Relaxed surfaces of NFCa2 (Pmmn)

Miller indices refer to the conventional cell with roughly a = 3.5 Å, b = 4.9 Å, c = 7.2 Å. A slab's termination, or an adsorbate's site, needn't be the most stable one. Unless it was free, the lattice is the bulk crystal's, which may come from another functional.

A (001) slab (8 Ca, 4 F and 4 N atoms), relaxed in r2SCAN:
16
Lattice="3.536 0 0 0 4.8358 0 0 0 28.1539" pbc="T T F"
F 2.652 3.627 7.954
Ca 2.652 1.209 8.065
N 0.884 1.209 9.464
Ca 0.884 3.627 9.761
Ca 2.652 1.209 11.215
N 2.652 3.627 11.543
Ca 0.884 3.627 13.015
F 0.884 1.209 13.277
F 2.652 3.627 14.877
Ca 2.652 1.209 15.139
N 0.884 1.209 16.611
Ca 0.884 3.627 16.939
Ca 2.652 1.209 18.393
N 2.652 3.627 18.69
Ca 0.884 3.627 20.089
F 0.884 1.209 20.2

A (010) slab (12 Ca, 6 F and 6 N atoms), relaxed in r2SCAN:
24
Lattice="3.536 0 0 0 7.2977 0 0 0 27.1096" pbc="T T F"
Ca 0.884 4.776 7.498
Ca 0.884 0.622 7.57
F 2.652 2.903 7.575
N 2.652 6.305 7.605
N 0.884 1.032 9.913
Ca 2.652 2.561 9.907
F 0.884 4.399 9.928
Ca 2.652 6.614 9.957
Ca 0.884 0.661 12.345
F 2.652 2.902 12.338
Ca 0.884 4.725 12.353
N 2.652 6.241 12.364
N 0.884 1.057 14.746
Ca 2.652 2.573 14.756
F 0.884 4.396 14.771
Ca 2.652 6.637 14.764
Ca 0.884 0.683 17.152
F 2.652 2.899 17.181
Ca 0.884 4.737 17.203
N 2.652 6.266 17.196
N 0.884 0.993 19.505
F 0.884 4.395 19.535
Ca 2.652 6.675 19.54
Ca 2.652 2.522 19.612

A (102) slab (20 Ca, 10 F and 10 N atoms), relaxed in r2SCAN:
40
Lattice="4.8358 0 0 0 10.1622 0 0 0 25.5389" pbc="T T F"
Ca 3.627 9.946 7.459
F 1.209 4.858 7.748
N 1.209 0.226 7.837
Ca 1.209 2.438 7.763
F 3.627 2.748 7.802
N 3.627 7.65 7.77
Ca 1.209 7.906 7.834
Ca 3.627 5.334 7.871
F 1.209 2.538 10.08
Ca 3.627 7.609 10.109
N 3.627 5.104 10.157
Ca 1.209 10.145 10.151
F 3.627 0.242 10.377
Ca 3.627 2.792 10.368
Ca 1.209 5.414 10.379
N 1.209 7.86 10.356
Ca 3.627 5.099 12.58
F 1.209 0.093 12.65
N 3.627 2.643 12.669
Ca 1.209 7.694 12.661
Ca 3.627 0.326 12.877
N 1.209 5.378 12.87
F 3.627 7.928 12.889
Ca 1.209 2.922 12.959
N 3.627 0.16 15.182
Ca 3.627 2.606 15.16
Ca 1.209 5.228 15.171
F 1.209 7.779 15.162
Ca 1.209 0.411 15.43
N 1.209 2.916 15.382
Ca 3.627 8.038 15.388
F 3.627 5.482 15.459
Ca 3.627 0.115 17.705
Ca 1.209 2.687 17.668
F 1.209 5.272 17.737
N 3.627 7.795 17.702
N 1.209 0.37 17.769
F 3.627 3.162 17.791
Ca 3.627 5.583 17.776
Ca 1.209 8.237 18.08

A (021) slab (20 Ca, 10 F and 10 N atoms), relaxed in r2SCAN:
40
Lattice="3.536 0 0 0 15.3757 0 0 0 26.9065" pbc="T T F"
Ca 2.652 9.023 7.636
N 0.884 7.615 8.172
Ca 2.652 6.148 8.624
F 2.652 13.381 8.906
F 0.884 4.527 9.211
Ca 0.884 11.945 9.25
N 2.652 10.348 9.566
Ca 2.652 2.579 9.863
Ca 0.884 8.814 10.298
N 0.884 1.072 10.365
Ca 2.652 14.948 10.524
F 2.652 6.818 10.962
F 0.884 12.91 11.399
Ca 0.884 5.089 11.57
N 2.652 3.663 11.981
Ca 2.652 10.961 12.088
Ca 0.884 2.012 12.515
N 0.884 9.36 12.654
Ca 2.652 7.914 13.223
F 2.652 15.265 13.182
F 0.884 6.195 13.724
Ca 0.884 13.545 13.684
N 2.652 12.099 14.252
Ca 2.652 4.072 14.391
Ca 0.884 10.498 14.819
N 0.884 2.42 14.925
Ca 2.652 0.994 15.336
F 2.652 8.549 15.508
F 0.884 14.641 15.944
Ca 0.884 6.511 16.383
N 2.652 5.011 16.541
Ca 2.652 12.645 16.608
Ca 0.884 3.505 17.043
N 0.884 11.112 17.341
F 2.652 1.557 17.696
Ca 2.652 9.515 17.657
F 0.884 8.079 18.001
Ca 0.884 15.312 18.282
N 2.652 13.845 18.734
Ca 0.884 12.437 19.271

A (001) slab (12 Ca, 6 F and 6 N atoms), relaxed in r2SCAN with the first 10 atoms held:
24
Lattice="3.536 0 0 0 4.8358 0 0 0 35.4517" pbc="T T F"
F 0.884 1.209 13.346
F 2.652 3.627 14.808
Ca 2.652 1.209 15.172
N 0.884 1.209 16.68
Ca 0.884 3.627 17.073
Ca 2.652 1.209 18.378
N 2.652 3.627 18.772
Ca 0.884 3.627 20.279
F 0.884 1.209 20.644
F 2.652 3.627 22.105
F 2.652 3.627 7.946
Ca 2.652 1.209 8.061
N 0.884 1.209 9.461
Ca 0.884 3.627 9.756
Ca 2.652 1.209 11.205
N 2.652 3.627 11.531
Ca 0.884 3.627 13.018
Ca 2.652 1.209 22.434
N 0.884 1.209 23.92
Ca 0.884 3.627 24.247
Ca 2.652 1.209 25.695
N 2.652 3.627 25.991
Ca 0.884 3.627 27.391
F 0.884 1.209 27.506
